Relaxed point defects in TaTeCl9 (C2/c)

Each is one defect in a periodic cell, named by the atoms that it adds and removes. Nearby atoms may have rearranged, and its site needn't be the most stable one. Unless it was free, the lattice is the bulk crystal's, which may come from another functional.

Sb in place of one Te atom (Cl144SbTa16Te15, charge -1), relaxed in r2SCAN+rVV10:
176
Lattice="10.7667 -9.3379 0.129 -10.7667 -15.5632 -0.129 -5.1907 3.1126 -18.4289" pbc="T T T"
Cl -8.303 -13.115 -18.04
Cl -8.297 -6.892 -18.046
Cl 2.473 -10.005 -17.901
Cl 2.452 -3.864 -17.91
Cl -14.411 -11.782 -17.716
Cl -9.807 -16.051 -17.361
Cl -3.577 -14.826 -17.402
Cl -9.819 -9.817 -17.355
Cl -3.618 -8.675 -17.389
Cl -3.596 -2.459 -17.378
Cl 0.946 -12.933 -17.239
Cl 0.768 -6.72 -17.248
Cl -5.147 -17.944 -16.867
Cl -5.228 -5.632 -16.782
Cl -5.12 0.625 -16.765
Cl -5.202 -11.812 -16.741
Ta -9.073 -14.229 -16.201
Cl -11.081 -13.126 -16.156
Ta -9.077 -7.996 -16.206
Cl -11.055 -6.856 -16.154
Ta 1.699 -11.122 -16.068
Ta 1.675 -4.973 -16.073
Cl -0.305 -10.004 -16.03
Cl -0.31 -3.777 -15.988
Cl -6.919 -15.25 -15.864
Cl -6.914 -9.055 -15.899
Cl -6.923 -2.841 -15.88
Cl 3.696 -6.137 -15.789
Sb -4.346 -19.845 -15.681
Te -4.369 -7.421 -15.552
Te -4.335 -13.623 -15.543
Te -4.313 -1.187 -15.543
Cl -2.199 -18.928 -15.283
Cl -2.315 -6.394 -15.263
Cl -2.279 -12.598 -15.222
Cl -2.239 -0.213 -15.232
Cl -8.11 -18.813 -14.749
Cl -8.2 -12.464 -14.72
Cl -8.146 -6.259 -14.719
Cl 2.594 -9.382 -14.591
Cl -9.731 -15.464 -14.147
Cl -9.718 -9.216 -14.148
Cl 1.025 -12.351 -14.021
Cl 0.967 -6.157 -13.989
Cl -3.431 -15.453 -13.571
Cl -3.441 -9.236 -13.583
Cl -3.438 -3.014 -13.561
Cl -3.441 -21.708 -13.399
Cl -5.013 -12.494 -12.988
Cl -5.017 -6.268 -12.997
Cl -4.992 -0.036 -12.984
Cl -4.975 -18.709 -12.855
Cl -10.92 -12.652 -12.458
Cl -0.144 -15.748 -12.349
Cl -0.129 -9.528 -12.336
Cl -0.083 -3.287 -12.347
Te -8.845 -13.638 -12.177
Te -8.84 -7.402 -12.186
Te 1.978 -4.347 -12.058
Te 1.938 -10.537 -12.038
Cl -6.257 -9.077 -11.861
Cl -6.247 -15.303 -11.839
Cl -6.263 -2.836 -11.849
Cl -2.109 -13.112 -11.557
Cl -2.118 -6.896 -11.571
Cl 4.457 -5.924 -11.632
Ta -4.077 -20.431 -11.491
Ta -4.109 -14.249 -11.52
Ta -4.118 -8.018 -11.529
Ta -4.1 -1.783 -11.519
Cl -2.104 -0.666 -11.543
Cl -2.059 -19.349 -11.439
Cl -7.938 -18.113 -10.962
Cl -8.001 -5.592 -10.962
Cl -7.996 -11.842 -10.943
Cl 2.794 -8.732 -10.838
Cl -3.342 -16.058 -10.362
Cl -3.361 -9.831 -10.368
Cl -3.363 -3.611 -10.364
Cl -9.566 -14.914 -10.344
Cl -9.568 -8.666 -10.347
Cl -3.421 -22.262 -10.229
Cl 1.201 -11.785 -10.193
Cl 1.187 -5.579 -10.216
Cl -4.882 -13.141 -9.677
Cl -4.897 -6.914 -9.691
Cl -4.866 -19.376 -9.588
Cl 5.876 -10.035 -9.547
Cl -11.076 -11.762 -8.877
Cl -0.309 -14.867 -8.765
Cl -0.308 -8.648 -8.764
Cl -0.308 -2.427 -8.767
Cl -6.388 -16.234 -8.226
Cl -6.386 -9.992 -8.225
Cl -1.819 -18.174 -8.066
Cl 4.375 -13.11 -8.11
Cl -1.836 -11.951 -8.077
Cl 4.375 -6.889 -8.087
Cl -1.847 -5.735 -8.08
Cl -1.846 0.487 -8.076
Cl -7.965 -13.061 -7.614
Cl 2.787 -16.164 -7.507
Cl 2.796 -9.949 -7.503
Cl 2.796 -3.736 -7.498
Cl -3.08 -21.111 -6.861
Ta -1.083 -19.998 -6.911
Cl -3.09 -14.89 -6.889
Ta -1.089 -13.774 -6.925
Cl -3.089 -8.67 -6.885
Ta -1.087 -7.549 -6.926
Cl -3.091 -2.447 -6.888
Ta -1.083 -1.33 -6.928
Cl -9.713 -15.832 -6.723
Cl 1.081 -18.942 -6.586
Cl 1.063 -12.717 -6.591
Cl 1.051 -6.494 -6.586
Te -7.122 -17.505 -6.398
Te -7.129 -11.252 -6.388
Te 3.635 -14.37 -6.279
Te 3.64 -8.152 -6.268
Cl -5.055 -18.502 -6.092
Cl -5.06 -12.263 -6.092
Cl -5.068 -6.044 -6.106
Cl 5.704 -9.16 -5.963
Cl -0.194 -15.52 -5.452
Cl -0.193 -9.303 -5.452
Cl -0.191 -3.082 -5.456
Cl -0.174 -21.747 -5.446
Cl -1.747 -18.769 -4.863
Cl -1.762 -12.55 -4.868
Cl -1.767 -6.332 -4.865
Cl -1.764 -0.111 -4.863
Cl -6.204 -15.678 -4.447
Cl -6.217 -9.435 -4.448
Cl 4.536 -12.555 -4.301
Cl 4.54 -6.341 -4.291
Cl -7.784 -12.413 -3.839
Cl 2.97 -15.524 -3.714
Cl 2.969 -9.312 -3.698
Cl 2.997 -3.11 -3.724
Cl -2.937 -21.622 -3.213
Cl -2.932 -15.38 -3.197
Cl -2.926 -9.155 -3.202
Cl -2.933 -2.941 -3.198
Te -0.875 -20.616 -2.879
Te -0.871 -14.373 -2.889
Te -0.859 -8.155 -2.897
Te -0.867 -1.935 -2.893
Cl -9.037 -15.86 -2.764
Cl 1.725 -18.94 -2.587
Cl 1.714 -12.721 -2.572
Cl 1.712 -6.496 -2.587
Cl -4.885 -18.011 -2.426
Ta -6.894 -16.899 -2.385
Cl -4.888 -11.763 -2.42
Ta -6.901 -10.658 -2.365
Cl 5.866 -14.893 -2.279
Cl 5.855 -8.679 -2.257
Ta 3.862 -13.776 -2.244
Ta 3.857 -7.558 -2.231
Cl -0.038 -22.406 -1.654
Cl -0.027 -16.168 -1.659
Cl -0.023 -9.958 -1.67
Cl -0.018 -3.733 -1.664
Cl -6.144 -15.081 -1.237
Cl -6.141 -8.825 -1.233
Cl -1.646 -19.329 -1.083
Cl -1.611 -13.11 -1.06
Cl 4.613 -11.955 -1.093
Cl -1.595 -6.899 -1.059
Cl 4.612 -5.74 -1.08
Cl 9.164 -10.013 -0.936
Cl -7.668 -17.999 -0.552
Cl -7.663 -11.749 -0.531
Cl 3.09 -14.869 -0.399
Cl 3.057 -8.64 -0.394

Hf in place of one Ta atom (Cl72HfTa7Te8, charge +1), loosely relaxed in r2SCAN+rVV10:
88
Lattice="-10.7667 -3.1126 -0.129 0 -12.4505 0 -5.576 0 18.2998" pbc="T T T"
Cl -3.098 -10.075 0.293
Cl -3.09 -3.87 0.32
Cl -9.086 -14.916 0.816
Cl -9.111 -8.726 0.924
Cl -4.591 -13 1.064
Cl -4.6 -6.766 1.192
Cl -10.802 -11.933 1.49
Cl -10.655 -5.64 1.533
Ta -3.884 -11.125 2.149
Cl -5.91 -10.065 2.132
Ta -3.821 -4.886 2.224
Cl -5.836 -3.794 2.258
Cl -1.706 -12.122 2.549
Cl -1.673 -5.938 2.553
Te -9.853 -13.704 2.652
Te -9.837 -7.457 2.758
Cl -7.87 -12.564 3.002
Cl -7.767 -6.473 3.098
Cl -3.076 -9.271 3.564
Cl -2.892 -3.049 3.559
Cl -4.506 -12.272 4.263
Cl -4.423 -5.958 4.396
Cl -8.995 -9.282 4.774
Cl -8.803 -2.948 4.754
Cl -10.86 -12.735 5.253
Cl -10.587 -6.3 5.265
Cl -5.845 -9.509 5.725
Cl -5.557 -2.988 5.812
Te -3.732 -10.31 6.131
Te -3.511 -4.01 6.184
Cl -11.879 -9.072 6.349
Hf -9.437 -14.004 6.701
Cl -7.549 -12.693 6.714
Ta -9.753 -8.05 6.797
Cl -7.774 -6.883 6.837
Cl -3.116 -8.41 7.326
Cl -2.679 -2.139 7.363
Cl -10.099 -3.867 7.525
Cl -4.392 -11.569 7.999
Cl -9.037 -9.85 7.986
Cl -4.329 -5.184 8.047
Cl -8.089 -3.149 8.445
Cl -10.638 -13.186 8.533
Cl -10.618 -6.998 8.629
Cl -6.218 -2.343 9.378
Cl -6.076 -8.695 9.546
Cl -12.026 -9.935 10.137
Cl -7.763 -11.933 10.297
Cl -7.591 -5.779 10.279
Cl -12.003 -3.654 10.301
Cl -13.698 -12.964 10.507
Cl -13.669 -6.709 10.516
Cl -4.695 -12.731 11.198
Ta -6.748 -7.575 11.411
Cl -8.749 -8.694 11.562
Cl -4.606 -6.479 11.596
Cl -8.72 -2.458 11.578
Ta -6.867 -1.133 11.562
Te -12.827 -11.277 11.868
Te -12.826 -5.072 11.955
Cl -10.807 -12.383 12.136
Cl -10.814 -6.161 12.218
Cl -5.731 -2.897 12.775
Cl -5.761 -9.293 12.852
Cl -7.299 -12.42 13.522
Cl -7.324 -6.329 13.487
Cl -11.835 -9.541 13.85
Cl -11.863 -3.336 13.922
Cl -13.412 -12.5 14.467
Cl -13.404 -6.313 14.538
Cl -8.526 -9.167 15.133
Cl -8.473 -2.962 15.168
Te -6.445 -8.19 15.442
Cl -14.633 -9.689 15.621
Te -6.395 -2.005 15.561
Cl -14.65 -3.528 15.725
Cl -10.474 -11.885 15.851
Ta -12.481 -10.77 15.912
Cl -10.446 -5.675 15.892
Ta -12.455 -4.594 15.987
Cl -5.611 -10.034 16.613
Cl -5.544 -3.824 16.676
Cl -11.706 -8.945 17.051
Cl -11.712 -2.748 17.104
Cl -7.155 -6.951 17.299
Cl -7.122 -0.778 17.39
Cl -13.237 -11.857 17.765
Cl -13.185 -5.684 17.842

Hf in place of one Ta atom (Cl72HfTa7Te8, atomic moments summing to 0.8 μB), loosely relaxed in r2SCAN+rVV10:
88
Lattice="-10.7667 -3.1126 -0.129 0 -12.4505 0 -5.576 0 18.2998" pbc="T T T"
Cl -3.024 -10.015 0.422
Cl -3.097 -3.84 0.383
Cl -9.225 -14.919 0.946
Cl -9.198 -8.713 0.948
Cl -4.355 -12.983 1.096
Cl -4.642 -6.74 1.085
Cl -10.767 -5.637 1.54
Cl -10.782 -11.881 1.611
Cl -5.893 -10.095 2.185
Ta -3.879 -4.917 2.234
Ta -3.846 -11.078 2.263
Cl -5.875 -3.789 2.265
Cl -1.736 -5.989 2.565
Cl -1.562 -12.059 2.702
Te -9.902 -13.683 2.826
Te -9.928 -7.435 2.781
Cl -7.828 -12.685 3.044
Cl -7.854 -6.437 3.061
Cl -3.035 -9.325 3.699
Cl -2.967 -3.17 3.689
Cl -4.484 -12.354 4.253
Cl -4.562 -6.121 4.291
Cl -9.17 -3.067 4.477
Cl -9.011 -9.255 4.727
Cl -10.645 -12.477 5.054
Cl -10.572 -6.285 5.328
Cl -5.75 -9.549 6.007
Cl -5.69 -3.261 5.978
Te -3.662 -10.536 6.329
Te -3.643 -4.297 6.275
Cl -11.977 -15.243 6.382
Cl -11.827 -9.097 6.453
Cl -7.687 -13.085 6.601
Hf -9.737 -14.221 6.792
Ta -9.678 -8.044 6.802
Cl -7.676 -6.934 6.757
Cl -2.806 -8.727 7.517
Cl -2.771 -2.514 7.493
Cl -8.912 -3.754 7.705
Cl -8.93 -9.865 7.943
Cl -4.384 -5.559 8.104
Cl -4.384 -11.788 8.154
Cl -10.455 -6.948 8.639
Cl -10.488 -13.111 8.679
Cl -5.892 -2.438 9.526
Cl -5.888 -8.651 9.551
Cl -11.958 -9.996 10.097
Cl -11.933 -3.768 10.087
Cl -7.404 -11.962 10.218
Cl -7.421 -5.728 10.229
Cl -13.548 -13.06 10.714
Cl -13.536 -6.823 10.684
Cl -8.665 -8.663 11.425
Ta -6.664 -7.542 11.385
Cl -8.664 -2.443 11.407
Ta -6.662 -1.335 11.361
Cl -4.516 -6.485 11.71
Cl -4.505 -0.28 11.692
Te -12.696 -11.26 11.924
Te -12.691 -5.024 11.908
Cl -10.631 -12.256 12.244
Cl -10.632 -6.036 12.235
Cl -5.761 -3.083 12.837
Cl -5.767 -9.291 12.861
Cl -7.317 -12.563 13.43
Cl -7.333 -6.325 13.447
Cl -11.808 -9.428 13.915
Cl -11.808 -3.201 13.906
Cl -13.369 -12.403 14.493
Cl -13.378 -6.163 14.49
Cl -8.493 -9.158 15.12
Cl -8.485 -2.937 15.096
Te -6.431 -8.144 15.419
Te -6.417 -1.932 15.393
Cl -14.622 -9.606 15.647
Cl -14.623 -3.362 15.642
Cl -10.466 -11.772 15.919
Cl -10.474 -5.542 15.916
Ta -12.471 -10.658 15.958
Ta -12.475 -4.423 15.957
Cl -5.587 -3.722 16.644
Cl -5.582 -9.932 16.66
Cl -11.719 -8.843 17.125
Cl -11.719 -2.606 17.122
Cl -7.163 -0.658 17.218
Cl -7.175 -6.885 17.253
Cl -13.235 -11.772 17.802
Cl -13.25 -5.525 17.8

Hf in place of one Ta atom (Cl144HfTa15Te16, charge -1), relaxed in r2SCAN+rVV10:
176
Lattice="10.7667 -9.3379 0.129 -10.7667 -15.5632 -0.129 -5.1907 3.1126 -18.4289" pbc="T T T"
Cl -8.294 -13.136 -18.032
Cl -8.289 -6.913 -18.037
Cl 2.467 -10.025 -17.905
Cl 2.464 -3.801 -17.913
Cl -14.359 -11.787 -17.484
Cl -3.602 -14.896 -17.365
Cl -9.815 -9.831 -17.354
Cl -3.604 -8.67 -17.374
Cl -3.61 -2.436 -17.369
Cl -9.821 -16.054 -17.347
Cl 0.94 -12.944 -17.227
Cl 0.917 -6.711 -17.243
Cl -5.16 -18.046 -16.752
Cl -5.184 -11.843 -16.758
Cl -5.183 -5.607 -16.769
Cl -5.187 0.624 -16.76
Ta -9.072 -14.235 -16.185
Cl -11.07 -13.117 -16.151
Ta -9.069 -8.014 -16.193
Cl -11.067 -6.893 -16.162
Ta 1.692 -11.126 -16.063
Ta 1.694 -4.902 -16.063
Cl -0.315 -10.012 -16.033
Cl -0.323 -3.785 -16.042
Cl -6.922 -15.283 -15.86
Cl -6.911 -9.063 -15.876
Cl -6.93 -2.844 -15.87
Cl 3.808 -5.977 -15.746
Te -4.332 -19.866 -15.461
Te -4.345 -13.648 -15.526
Te -4.341 -7.406 -15.54
Te -4.344 -1.169 -15.53
Cl -2.255 -18.862 -15.227
Cl -2.277 -12.636 -15.235
Cl -2.276 -6.406 -15.239
Cl -2.279 -0.175 -15.229
Cl -8.19 -18.72 -14.738
Cl -8.174 -12.482 -14.72
Cl -8.169 -6.263 -14.727
Cl 2.581 -9.375 -14.6
Cl -9.743 -15.453 -14.135
Cl -9.729 -9.231 -14.145
Cl 1.02 -12.349 -14.015
Cl 1.002 -6.123 -14.021
Cl -3.454 -21.706 -13.666
Cl -3.43 -15.449 -13.566
Cl -3.441 -9.232 -13.567
Cl -3.462 -3.004 -13.564
Cl -5.002 -18.634 -13.08
Cl -5.001 -12.487 -12.98
Cl -5.007 -6.263 -12.98
Cl -5.022 -0.037 -12.975
Cl -10.907 -12.61 -12.445
Cl -0.142 -15.745 -12.339
Cl -0.148 -9.524 -12.341
Cl -0.135 -3.29 -12.327
Te -8.859 -13.624 -12.155
Te -8.85 -7.415 -12.163
Te 1.927 -10.517 -12.033
Te 1.962 -4.314 -12.023
Cl -6.252 -15.288 -11.83
Cl -6.256 -9.068 -11.835
Cl -6.28 -2.838 -11.83
Cl 4.367 -5.889 -11.744
Hf -4.105 -20.43 -11.486
Cl -2.022 -19.308 -11.55
Ta -4.109 -14.252 -11.504
Cl -2.107 -13.116 -11.544
Ta -4.111 -8.012 -11.51
Cl -2.11 -6.895 -11.548
Ta -4.119 -1.773 -11.506
Cl -2.12 -0.673 -11.542
Cl -7.985 -18.066 -10.935
Cl -7.986 -11.832 -10.93
Cl -7.996 -5.611 -10.943
Cl 2.764 -8.713 -10.828
Cl -3.392 -22.368 -10.359
Cl -3.348 -16.056 -10.353
Cl -3.356 -9.83 -10.352
Cl -3.378 -3.606 -10.353
Cl -9.576 -14.887 -10.312
Cl -9.564 -8.664 -10.321
Cl 1.185 -11.779 -10.198
Cl 1.167 -5.555 -10.191
Cl -4.881 -13.134 -9.666
Cl -4.887 -6.913 -9.667
Cl -4.915 -19.294 -9.598
Cl 5.863 -10.031 -9.533
Cl -11.074 -11.764 -8.875
Cl -0.308 -14.87 -8.758
Cl -0.312 -8.647 -8.758
Cl -0.312 -2.428 -8.75
Cl -6.385 -16.215 -8.214
Cl -6.39 -9.997 -8.218
Cl -1.824 -18.179 -8.059
Cl 4.379 -13.112 -8.091
Cl -1.835 -11.952 -8.072
Cl 4.397 -6.877 -8.093
Cl -1.845 -5.729 -8.074
Cl -1.842 0.492 -8.061
Cl -7.973 -13.056 -7.605
Cl 2.797 -16.169 -7.482
Cl 2.804 -9.937 -7.497
Cl 2.795 -3.722 -7.481
Cl -3.084 -21.114 -6.868
Ta -1.091 -20.004 -6.922
Cl -3.088 -14.885 -6.879
Ta -1.085 -13.773 -6.919
Cl -3.089 -8.662 -6.878
Ta -1.084 -7.543 -6.92
Cl -3.089 -2.444 -6.869
Ta -1.084 -1.322 -6.917
Cl -9.705 -15.834 -6.712
Cl 1.077 -18.949 -6.579
Cl 1.066 -12.716 -6.591
Cl 1.056 -6.489 -6.588
Te -7.113 -17.493 -6.395
Te -7.134 -11.254 -6.383
Te 3.641 -14.37 -6.258
Te 3.658 -8.133 -6.277
Cl -5.05 -18.487 -6.069
Cl -5.063 -12.261 -6.085
Cl -5.059 -6.037 -6.085
Cl 5.716 -9.148 -5.956
Cl -0.182 -21.749 -5.433
Cl -0.188 -15.52 -5.446
Cl -0.191 -9.296 -5.446
Cl -0.189 -3.074 -5.435
Cl -1.754 -12.551 -4.86
Cl -1.76 -6.325 -4.859
Cl -1.744 -18.777 -4.846
Cl -1.755 -0.104 -4.849
Cl -6.222 -15.658 -4.406
Cl -6.218 -9.436 -4.411
Cl 4.546 -12.551 -4.283
Cl 4.546 -6.322 -4.281
Cl -7.786 -12.409 -3.824
Cl 2.98 -15.522 -3.697
Cl 2.979 -9.295 -3.696
Cl 2.978 -3.072 -3.691
Cl -2.922 -21.606 -3.184
Cl -2.924 -15.379 -3.189
Cl -2.919 -9.152 -3.19
Cl -2.917 -2.929 -3.181
Te -0.854 -20.606 -2.88
Te -0.859 -14.377 -2.884
Te -0.852 -8.146 -2.888
Te -0.849 -1.92 -2.88
Cl -9.044 -15.83 -2.688
Cl 1.733 -18.937 -2.556
Cl 1.725 -12.719 -2.556
Cl 1.721 -6.494 -2.557
Cl -4.89 -17.998 -2.391
Ta -6.897 -16.883 -2.354
Cl -4.886 -11.774 -2.396
Ta -6.895 -10.662 -2.35
Cl 5.878 -14.889 -2.265
Cl 5.878 -8.663 -2.264
Ta 3.874 -13.772 -2.227
Ta 3.875 -7.548 -2.229
Cl -0.014 -16.174 -1.659
Cl -0.01 -9.948 -1.663
Cl -0.012 -3.724 -1.651
Cl -0.012 -22.398 -1.646
Cl -6.145 -15.065 -1.197
Cl -6.135 -8.84 -1.199
Cl -1.598 -19.336 -1.054
Cl -1.595 -13.113 -1.053
Cl 4.625 -11.954 -1.073
Cl -1.594 -6.888 -1.055
Cl 4.621 -5.728 -1.074
Cl 9.173 -10 -0.922
Cl -7.668 -17.984 -0.515
Cl -7.666 -11.76 -0.518
Cl 3.099 -14.874 -0.389
Cl 3.097 -8.646 -0.388

Mn in place of one Te atom (Cl72MnTa8Te7, charge +1, atomic moments summing to 3.7 μB), loosely relaxed in r2SCAN+rVV10:
88
Lattice="-10.7667 -3.1126 -0.129 0 -12.4505 0 -5.576 0 18.2998" pbc="T T T"
Cl -3.029 -3.895 0.377
Cl -2.985 -9.991 0.467
Cl -9.244 -8.693 0.966
Cl -9.445 -14.81 1.116
Cl -4.122 -13.03 1.165
Cl -4.595 -6.765 1.151
Cl -10.734 -5.551 1.577
Cl -10.906 -12.017 1.786
Cl -5.918 -10.257 2.129
Ta -3.859 -4.899 2.244
Cl -5.848 -3.769 2.213
Ta -3.81 -11.063 2.287
Cl -1.72 -5.972 2.675
Te -9.939 -7.396 2.783
Mn -10.086 -13.667 2.853
Cl -8.104 -12.804 2.944
Cl -1.429 -11.845 2.882
Cl -7.848 -6.45 3.091
Cl -3.21 -9.229 3.731
Cl -2.949 -3.124 3.66
Cl -4.392 -12.366 4.296
Cl -4.593 -6.038 4.334
Cl -9.343 -2.961 4.347
Cl -9.113 -9.246 4.725
Cl -10.757 -12.652 4.904
Cl -10.606 -6.258 5.336
Cl -5.643 -3.133 5.925
Cl -5.826 -9.645 5.997
Cl -7.804 -13.094 6.316
Te -3.697 -10.488 6.309
Te -3.637 -4.24 6.274
Cl -11.884 -2.885 6.453
Ta -9.751 -14.281 6.559
Cl -11.855 -9.043 6.56
Cl -7.681 -6.916 6.711
Ta -9.697 -8 6.82
Cl -2.915 -8.64 7.496
Cl -8.83 -3.612 7.592
Cl -2.769 -2.507 7.575
Cl -8.919 -9.822 7.946
Cl -4.339 -11.78 8.142
Cl -4.463 -5.509 8.051
Cl -10.434 -13.048 8.333
Cl -10.405 -6.866 8.659
Cl -5.847 -2.455 9.503
Cl -5.873 -8.664 9.577
Cl -11.941 -9.994 10.127
Cl -11.918 -3.79 10.087
Cl -7.356 -11.977 10.165
Cl -7.398 -5.747 10.275
Cl -13.496 -13.07 10.664
Cl -13.507 -6.842 10.755
Cl -8.658 -2.452 11.325
Ta -6.645 -1.357 11.333
Ta -6.632 -7.567 11.426
Cl -8.627 -8.695 11.482
Cl -4.479 -6.5 11.726
Cl -4.482 -0.313 11.702
Te -12.685 -11.282 11.933
Te -12.656 -5.025 11.945
Cl -10.617 -12.277 12.24
Cl -10.593 -6.024 12.263
Cl -5.775 -3.111 12.805
Cl -5.697 -9.309 12.883
Cl -7.324 -12.585 13.379
Cl -7.279 -6.361 13.495
Cl -11.821 -9.454 13.896
Cl -11.781 -3.194 13.904
Cl -13.358 -12.421 14.51
Cl -13.353 -6.166 14.462
Cl -8.486 -2.944 15.074
Cl -8.422 -9.235 15.16
Te -6.421 -1.938 15.37
Te -6.381 -8.185 15.477
Cl -14.622 -3.371 15.577
Cl -14.616 -9.623 15.665
Cl -10.446 -11.773 15.918
Cl -10.482 -5.526 15.936
Ta -12.456 -10.674 15.973
Ta -12.48 -4.406 15.967
Cl -5.583 -3.709 16.637
Cl -5.519 -9.929 16.759
Cl -11.701 -8.838 17.103
Cl -11.746 -2.584 17.124
Cl -7.154 -0.636 17.167
Cl -7.151 -6.9 17.27
Cl -13.21 -11.78 17.817
Cl -13.277 -5.52 17.784

Mn in place of one Te atom (Cl72MnTa8Te7, charge -1, atomic moments summing to 3.7 μB), loosely relaxed in r2SCAN+rVV10:
88
Lattice="-10.7667 -3.1126 -0.129 0 -12.4505 0 -5.576 0 18.2998" pbc="T T T"
Cl -2.971 -10.108 0.409
Cl -3.095 -3.764 0.391
Cl -9.199 -8.667 0.853
Cl -9.456 -14.941 0.995
Cl -4.6 -6.712 1.03
Cl -4.699 -12.934 1.129
Cl -10.712 -5.618 1.627
Cl -10.571 -11.934 1.772
Cl -5.756 -9.911 2.234
Ta -3.878 -4.899 2.213
Cl -5.894 -3.81 2.236
Ta -3.806 -11.155 2.259
Cl -1.735 -5.953 2.545
Mn -9.369 -13.497 2.649
Cl -1.791 -12.237 2.698
Te -9.886 -7.477 2.749
Cl -7.788 -6.545 3.074
Cl -7.75 -12.258 3.372
Cl -2.943 -9.355 3.723
Cl -3.006 -3.147 3.696
Cl -4.56 -6.13 4.254
Cl -9.112 -2.717 4.349
Cl -4.606 -12.277 4.36
Cl -9.061 -9.292 4.82
Cl -10.67 -12.456 5.273
Cl -10.551 -6.284 5.278
Cl -5.747 -3.285 5.911
Cl -5.673 -9.431 5.966
Te -3.621 -10.496 6.21
Te -3.689 -4.294 6.233
Cl -11.867 -2.861 6.338
Cl -11.886 -9.024 6.518
Ta -9.747 -14.14 6.596
Cl -7.719 -13.083 6.707
Ta -9.701 -8.022 6.798
Cl -7.68 -6.938 6.78
Cl -2.834 -2.493 7.445
Cl -2.761 -8.716 7.494
Cl -8.918 -3.669 7.465
Cl -9.009 -9.815 8.037
Cl -4.38 -11.767 8.056
Cl -4.439 -5.545 8.074
Cl -10.452 -13.272 8.589
Cl -10.471 -6.84 8.606
Cl -5.902 -8.661 9.545
Cl -5.906 -2.47 9.487
Cl -11.935 -3.786 10.079
Cl -7.413 -11.996 10.179
Cl -11.937 -10.026 10.167
Cl -7.427 -5.763 10.293
Cl -13.545 -13.083 10.641
Cl -13.527 -6.843 10.66
Ta -6.669 -1.371 11.327
Ta -6.643 -7.596 11.418
Cl -8.678 -2.476 11.361
Cl -8.647 -8.711 11.479
Cl -4.494 -6.509 11.701
Cl -4.518 -0.315 11.659
Te -12.732 -11.32 11.944
Te -12.695 -5.046 11.901
Cl -10.632 -6.05 12.237
Cl -10.684 -12.36 12.27
Cl -5.696 -9.346 12.827
Cl -5.786 -3.11 12.806
Cl -7.344 -12.59 13.385
Cl -7.274 -6.418 13.507
Cl -11.826 -9.489 13.873
Cl -11.843 -3.208 13.877
Cl -13.394 -6.188 14.465
Cl -13.417 -12.417 14.572
Cl -8.527 -2.955 15.075
Cl -8.36 -9.326 15.169
Te -6.468 -1.931 15.392
Te -6.336 -8.24 15.507
Cl -14.679 -3.385 15.564
Cl -14.607 -9.58 15.679
Cl -10.476 -11.797 15.912
Cl -10.518 -5.512 15.913
Ta -12.537 -4.418 15.949
Ta -12.467 -10.662 15.998
Cl -5.634 -3.692 16.68
Cl -5.496 -9.901 16.892
Cl -11.654 -8.816 17.059
Cl -11.81 -2.592 17.098
Cl -7.175 -6.891 17.212
Cl -7.222 -0.624 17.17
Cl -13.305 -5.528 17.775
Cl -13.192 -11.692 17.876

Mn in place of one Te atom (Cl72MnTa8Te7, atomic moments summing to 2.9 μB), loosely relaxed in r2SCAN+rVV10:
88
Lattice="-10.7667 -3.1126 -0.129 0 -12.4505 0 -5.576 0 18.2998" pbc="T T T"
Cl -3.075 -3.892 0.372
Cl -2.994 -10.008 0.46
Cl -9.241 -8.7 0.946
Cl -9.409 -14.812 1.096
Cl -4.656 -6.76 1.149
Cl -4.174 -13.043 1.174
Cl -10.77 -5.593 1.545
Cl -10.86 -12.007 1.754
Cl -5.88 -10.241 2.164
Ta -3.877 -4.912 2.245
Cl -5.86 -3.767 2.243
Ta -3.768 -11.089 2.298
Cl -1.758 -6.002 2.632
Mn -9.97 -13.643 2.827
Te -9.957 -7.412 2.764
Cl -1.454 -11.832 2.891
Cl -8.038 -12.695 2.993
Cl -7.87 -6.446 3.065
Cl -3.207 -9.219 3.745
Cl -2.95 -3.146 3.667
Cl -4.436 -12.365 4.321
Cl -4.605 -6.053 4.342
Cl -9.301 -2.935 4.351
Cl -9.085 -9.255 4.763
Cl -10.74 -12.647 4.927
Cl -10.59 -6.258 5.352
Cl -5.648 -3.149 5.924
Cl -5.815 -9.628 5.986
Te -3.69 -10.495 6.273
Te -3.634 -4.253 6.258
Cl -7.79 -13.091 6.411
Cl -11.885 -2.887 6.456
Ta -9.76 -14.249 6.561
Cl -11.857 -9.047 6.556
Cl -7.67 -6.919 6.741
Ta -9.689 -8.007 6.812
Cl -2.909 -8.655 7.494
Cl -8.861 -3.601 7.601
Cl -2.77 -2.513 7.561
Cl -8.937 -9.82 7.981
Cl -4.355 -11.79 8.111
Cl -4.459 -5.512 8.053
Cl -10.458 -13.059 8.365
Cl -10.414 -6.877 8.659
Cl -5.883 -2.45 9.481
Cl -5.89 -8.664 9.561
Cl -11.935 -10.007 10.117
Cl -11.901 -3.785 10.077
Cl -7.398 -11.983 10.154
Cl -7.401 -5.745 10.257
Cl -13.495 -13.075 10.676
Cl -13.5 -6.836 10.749
Cl -8.674 -2.449 11.324
Ta -6.656 -1.351 11.323
Ta -6.642 -7.57 11.416
Cl -8.649 -8.68 11.465
Cl -4.489 -6.507 11.713
Cl -4.507 -0.302 11.659
Te -12.681 -11.28 11.939
Te -12.654 -5.014 11.94
Cl -10.612 -12.283 12.232
Cl -10.59 -6.009 12.266
Cl -5.786 -3.108 12.784
Cl -5.725 -9.318 12.855
Cl -7.329 -12.585 13.374
Cl -7.292 -6.359 13.478
Cl -11.789 -9.466 13.91
Cl -11.778 -3.181 13.921
Cl -13.352 -12.423 14.505
Cl -13.356 -6.15 14.465
Cl -8.47 -2.943 15.073
Cl -8.425 -9.23 15.158
Te -6.402 -1.936 15.365
Te -6.379 -8.182 15.473
Cl -14.614 -3.359 15.61
Cl -14.593 -9.619 15.663
Cl -10.445 -11.8 15.931
Cl -10.479 -5.531 15.932
Ta -12.451 -10.686 15.986
Ta -12.474 -4.399 15.976
Cl -5.565 -3.71 16.626
Cl -5.522 -9.907 16.779
Cl -11.684 -8.86 17.123
Cl -11.725 -2.597 17.149
Cl -7.159 -6.879 17.249
Cl -7.137 -0.642 17.166
Cl -13.208 -11.792 17.819
Cl -13.262 -5.523 17.79
